Relaxed structures: Pnma LaYO3(110) on Immm RbO(011)

2 cells of LaYO3(110) on 6 of RbO(011), with [1-10] along [11-1]; the film is strained by −3.2% and −3.6% in the plane and +3.0% along its normal. The learned potential PET-MAD placed the film on the substrate, for up to three pairs of terminations. DFT then relaxed up to 6 Å on each side of the interface, with the rest of the substrate held and the rest of the film rigid, and the same atoms of each slab alone.

The interface (32 La, 144 O, 48 Rb and 32 Y atoms), relaxed in r2SCAN+rVV10:
256
Lattice="4.14 9.2067 0 -10.3501 4.6033 0 0 0 51.84" pbc="T T F"
Rb -0.013 1.628 6.73
Rb -6.223 6.231 6.73
Rb -2.083 6.231 6.73
Rb 2.057 6.231 6.73
Rb -4.153 10.835 6.73
Rb -0.013 10.835 6.73
O -8.296 4.455 7.285
O -4.156 4.455 7.285
O -0.016 4.455 7.285
O -6.226 9.058 7.285
O -2.086 9.058 7.285
O 2.054 9.058 7.285
O -8.297 5.443 8.434
O -4.157 5.443 8.434
O -0.017 5.443 8.434
O -6.227 10.047 8.434
O -2.087 10.047 8.434
O 2.053 10.047 8.434
Rb -6.222 3.648 8.975
Rb -2.082 3.648 8.975
Rb -8.292 8.251 8.975
Rb -4.152 8.251 8.975
Rb -0.012 8.251 8.975
Rb -6.222 12.854 8.975
Rb -8.28 5.509 11.297
Rb -4.14 5.509 11.297
Rb 0 5.509 11.297
Rb -6.21 10.112 11.297
Rb -2.07 10.112 11.297
Rb 2.07 10.112 11.297
O -6.21 3.704 11.833
O -2.07 3.704 11.833
O -8.28 8.307 11.833
O -4.14 8.307 11.833
O 0 8.307 11.833
O -6.21 12.911 11.833
O 0 0.08 12.989
O -6.21 4.683 12.989
O -2.07 4.683 12.989
O 2.07 4.683 12.989
O -4.14 9.287 12.989
O 0 9.287 12.989
Rb -4.14 2.878 13.526
Rb 0 2.878 13.526
Rb -6.21 7.481 13.526
Rb -2.07 7.481 13.526
Rb 2.07 7.481 13.526
Rb -4.14 12.085 13.526
Rb 0 0.149 15.838
Rb -6.21 4.752 15.838
Rb -2.07 4.752 15.838
Rb 2.07 4.752 15.838
Rb -4.14 9.356 15.838
Rb 0 9.356 15.838
O -4.14 2.947 16.374
O 0 2.947 16.374
O -6.21 7.55 16.374
O -2.07 7.55 16.374
O 2.07 7.55 16.374
O -4.14 12.154 16.374
O -8.28 3.926 17.53
O -4.14 3.926 17.53
O 0 3.927 17.53
O -6.21 8.53 17.53
O -2.07 8.53 17.53
O 2.07 8.53 17.53
Rb -2.073 2.142 18.043
Rb -6.226 11.335 18.016
Rb -4.14 6.679 18.106
Rb 0.029 6.715 18.081
Rb -8.272 6.75 18.051
Rb -2.071 11.383 18.141
Rb -6.183 8.641 20.247
Rb -8.286 4.089 20.272
Rb -1.946 8.502 20.333
Rb 0.023 4.055 20.482
Rb 1.946 8.622 20.544
O -6.287 11.318 20.73
O -8.242 6.893 20.848
Rb -4.01 3.936 20.988
O -3.977 6.771 20.982
O -0.011 6.673 21.112
O -2.159 11.706 21.148
O -6.199 12.366 21.782
O -3.997 7.963 21.895
O -8.277 7.913 21.953
O -2.327 1.878 22.067
O -0.039 7.737 22.166
O -6.477 3.418 22.321
O -1.713 3.183 22.461
Rb -4.313 10.569 22.482
Rb 0.34 1.038 22.555
Rb -6.128 6.517 22.674
Rb 2.171 6.107 22.785
Rb -2.027 6.087 22.995
Rb -0.85 10.188 23.045
La -2.032 2.127 24.595
La -6.933 3.918 24.709
O 2.273 8.917 24.937
O -4.169 2.787 24.99
O -9.024 4.759 24.958
O -2.785 10.824 24.985
O -1.721 4.447 25.406
O -6.686 6.453 25.369
Y -8.762 6.767 25.939
Y 0.87 7.825 26.095
Y -3.735 4.642 26.152
Y -4.234 9.896 26.241
O -0.612 1.924 26.612
O -5.851 4.114 26.803
La -6.297 13.269 26.782
O 1.524 4.136 26.866
O -3.796 6.67 26.909
La -1.07 10.949 27.045
O 2.365 7.083 27.336
O -4.423 11.791 27.307
O 0.764 9.53 27.413
La -0.638 4.547 27.496
O -0.574 6.894 27.455
La -5.966 6.875 27.605
O -5.737 9.182 27.59
O -2.778 9.425 27.613
O -8.346 5.755 27.821
O -3.161 3.446 27.855
Y -1.941 1.689 28.538
Y -2.442 7.425 28.505
Y -7.645 9.778 28.455
Y -7.242 3.964 28.558
O 3.415 9.204 29.146
O -1.781 11.558 29.229
O -0.549 3.096 29.508
O -5.791 5.385 29.533
La 0.945 7.936 29.521
La -4.27 10.211 29.578
O -2.177 5.607 29.762
O -7.344 7.937 29.756
O 1.019 5.643 29.867
O -4.116 7.931 29.948
La -3.915 4.123 30.104
La -9.061 6.433 30.091
O -1.206 8.468 30.118
O -6.442 10.783 30.11
O -3.184 1.55 30.386
O -8.377 3.834 30.436
Y -0.632 4.721 31.074
Y -5.807 7.023 31.074
Y -1.151 10.475 31.077
Y -6.326 12.776 31.077
O 1.925 7.905 31.72
O -3.25 10.206 31.72
O -0.001 0.977 32.049
O -5.176 3.278 32.049
La -2.545 7.626 32.075
La -7.72 9.928 32.075
O -2.229 3.775 32.294
O -7.404 6.076 32.294
O 0.908 3.826 32.393
O -4.268 6.128 32.393
La -2.197 1.486 32.617
La -7.373 3.788 32.617
O -0.692 6.344 32.646
O -5.867 8.646 32.646
O -0.456 9.505 32.975
O -5.631 11.807 32.975
Y -3.92 4.312 33.619
Y -9.095 6.614 33.619
Y 0.737 7.765 33.617
Y -4.438 10.067 33.617
O 1.93 6.024 34.264
O -3.245 8.326 34.264
La -0.469 4.838 34.62
La -5.644 7.14 34.62
O 2.165 9.185 34.59
O -3.01 11.487 34.59
O -3.57 2.494 34.839
O -8.745 4.796 34.839
O -0.442 2.549 34.939
O -5.617 4.851 34.939
O -2.666 5.345 35.19
O -7.841 7.647 35.19
La -1.158 10.206 35.163
La -6.333 12.508 35.163
O -0.454 7.626 35.517
O -5.629 9.928 35.517
Y -2.035 1.602 36.162
Y -7.21 3.904 36.162
Y -2.553 7.356 36.164
Y -7.728 9.658 36.164
O 0.522 4.786 36.808
O -4.653 7.088 36.808
O 2.736 7.065 37.137
O -2.439 9.366 37.137
La -3.947 4.507 37.163
La -9.122 6.809 37.163
O 0.509 9.863 37.382
O -4.666 12.164 37.382
O -0.495 0.707 37.481
O -5.67 3.009 37.481
O -2.094 3.225 37.734
O -7.269 5.527 37.734
La 0.54 7.574 37.705
La -4.635 9.876 37.705
O -1.859 6.387 38.063
O -7.034 8.688 38.063
Y -0.665 4.646 38.705
Y -5.84 6.948 38.705
Y -1.183 10.4 38.707
Y -6.358 12.702 38.707
O 0.528 2.905 39.352
O -4.647 5.207 39.352
La -1.89 1.703 39.684
La -7.065 4.005 39.684
O 0.778 6.053 39.657
O -4.397 8.355 39.657
O -0.755 8.547 39.867
O -5.93 10.849 39.867
O 2.287 8.639 40.012
O -2.888 10.941 40.012
La -2.537 7.122 40.23
La -7.712 9.423 40.23
O -4.068 2.249 40.253
O -9.243 4.55 40.253
O -1.872 4.451 40.601
O -7.046 6.752 40.601
Y -3.959 4.257 41.21
Y -9.134 6.558 41.21
Y 0.729 7.635 41.299
Y -4.446 9.937 41.299
O -0.891 1.634 41.904
O -6.066 3.936 41.904
La -1.117 10.571 42.219
La -6.293 12.872 42.219
O 1.292 3.955 42.305
O -3.883 6.257 42.305
O 2.425 6.64 42.282
O -2.75 8.942 42.282
O -0.969 6.632 42.366
O -6.144 8.934 42.366
O 0.626 9.259 42.799
O -4.549 11.561 42.799
La -0.996 4.328 42.877
La -6.171 6.63 42.877
O -3.195 3.158 43.097
O -8.37 5.46 43.097
Y -2.503 7.259 43.633
Y -7.678 9.56 43.633
Y -2 1.278 43.717
Y -7.175 3.579 43.717
O 3.73 9.169 44.397
O -1.445 11.47 44.397
O -0.709 2.799 44.751
O -5.884 5.101 44.751
O -2.379 5.448 44.754
O -7.554 7.75 44.754
La -4.042 3.957 45.118
La -9.217 6.259 45.118

The strained slab of Pnma LaYO3(110) alone (32 La, 96 O and 32 Y atoms), relaxed in r2SCAN+rVV10:
160
Lattice="4.14 9.2067 0 -10.3501 4.6033 0 0 0 33.6" pbc="T T F"
La -1.871 1.893 6.643
La -7.044 4.195 6.643
O -3.958 2.557 6.909
O -9.132 4.854 6.91
O 2.312 8.843 6.925
O -2.861 11.145 6.928
O -1.604 4.203 7.288
O -6.782 6.504 7.287
Y -3.643 4.52 7.942
Y -8.82 6.82 7.942
Y 0.872 7.753 8.047
Y -4.302 10.054 8.048
O -0.653 1.837 8.621
O -5.827 4.141 8.621
La -1.115 10.93 8.817
La -6.291 13.229 8.816
O 1.444 4.161 8.864
O -3.731 6.466 8.861
O 2.35 7.072 9.333
O -2.823 9.375 9.336
O 0.729 9.496 9.32
O -4.447 11.797 9.322
O -0.572 6.868 9.403
O -5.746 9.169 9.404
La -0.706 4.548 9.479
La -5.883 6.848 9.476
O -3.158 3.433 9.75
O -8.333 5.735 9.75
Y -2.452 7.44 10.382
Y -7.627 9.741 10.382
Y -2.01 1.66 10.482
Y -7.186 3.962 10.482
O 3.385 9.196 11.09
O -1.787 11.5 11.091
O -0.588 3.071 11.442
O -5.763 5.374 11.441
La 0.926 7.903 11.447
La -4.25 10.204 11.448
O -2.16 5.611 11.665
O -7.336 7.915 11.668
O 1.036 5.618 11.803
O -4.138 7.92 11.805
La -3.894 4.125 12.002
La -9.068 6.428 12.003
O -1.235 8.463 12.02
O -6.411 10.765 12.02
O -3.194 1.544 12.331
O -8.369 3.846 12.332
Y -0.631 4.712 12.983
Y -5.806 7.014 12.983
Y -1.149 10.466 12.986
Y -6.324 12.767 12.986
O 1.926 7.896 13.629
O -3.249 10.197 13.629
O 0 0.968 13.959
O -5.175 3.269 13.959
La -2.543 7.617 13.984
La -7.718 9.919 13.984
O -2.227 3.766 14.203
O -7.402 6.067 14.203
O 0.909 3.817 14.302
O -4.266 6.119 14.302
La -2.196 1.477 14.527
La -7.371 3.779 14.527
O -0.691 6.335 14.555
O -5.866 8.636 14.555
O -0.455 9.496 14.884
O -5.63 11.798 14.884
Y -3.919 4.303 15.528
Y -9.094 6.605 15.528
Y 0.739 7.756 15.527
Y -4.436 10.057 15.527
O 1.931 6.015 16.174
O -3.244 8.317 16.174
La -0.467 4.829 16.529
La -5.642 7.131 16.529
O 2.167 9.176 16.5
O -3.009 11.477 16.5
O -3.569 2.485 16.749
O -8.744 4.787 16.749
O -0.44 2.54 16.848
O -5.615 4.841 16.848
O -2.664 5.336 17.099
O -7.839 7.638 17.099
La -1.157 10.197 17.073
La -6.332 12.498 17.073
O -0.453 7.617 17.426
O -5.628 9.918 17.426
Y -2.033 1.593 18.071
Y -7.208 3.895 18.071
Y -2.552 7.347 18.074
Y -7.727 9.649 18.074
O 0.524 4.777 18.717
O -4.651 7.079 18.717
O 2.738 7.056 19.047
O -2.437 9.357 19.047
La -3.946 4.498 19.072
La -9.121 6.8 19.072
O 0.51 9.854 19.291
O -4.665 12.155 19.291
O -0.493 0.698 19.39
O -5.668 3 19.39
O -2.093 3.216 19.643
O -7.268 5.518 19.643
La 0.541 7.565 19.614
La -4.633 9.867 19.614
O -1.857 6.378 19.973
O -7.032 8.679 19.973
Y -0.664 4.637 20.614
Y -5.839 6.939 20.614
Y -1.181 10.391 20.616
Y -6.356 12.693 20.616
O 0.529 2.896 21.262
O -4.646 5.198 21.262
La -1.889 1.694 21.593
La -7.064 3.996 21.593
O 0.78 6.044 21.567
O -4.395 8.346 21.567
O -0.753 8.538 21.777
O -5.928 10.839 21.777
O 2.288 8.63 21.921
O -2.887 10.932 21.921
La -2.535 7.113 22.14
La -7.71 9.414 22.14
O -4.067 2.24 22.162
O -9.242 4.541 22.162
O -1.87 4.442 22.51
O -7.045 6.743 22.51
Y -3.958 4.248 23.119
Y -9.133 6.549 23.119
Y 0.73 7.626 23.208
Y -4.445 9.928 23.208
O -0.889 1.625 23.814
O -6.064 3.926 23.814
La -1.116 10.562 24.128
La -6.291 12.863 24.128
O 1.294 3.946 24.214
O -3.881 6.247 24.214
O 2.426 6.631 24.192
O -2.749 8.932 24.192
O -0.968 6.623 24.276
O -6.143 8.925 24.276
O 0.627 9.25 24.708
O -4.548 11.552 24.708
La -0.995 4.319 24.786
La -6.17 6.621 24.786
O -3.193 3.149 25.006
O -8.368 5.451 25.006
Y -2.501 7.25 25.542
Y -7.676 9.551 25.542
Y -1.998 1.269 25.627
Y -7.173 3.57 25.627
O 3.732 9.16 26.306
O -1.443 11.461 26.306
O -0.708 2.79 26.66
O -5.883 5.092 26.66
O -2.378 5.439 26.663
O -7.553 7.74 26.663
La -4.041 3.948 27.028
La -9.216 6.25 27.028
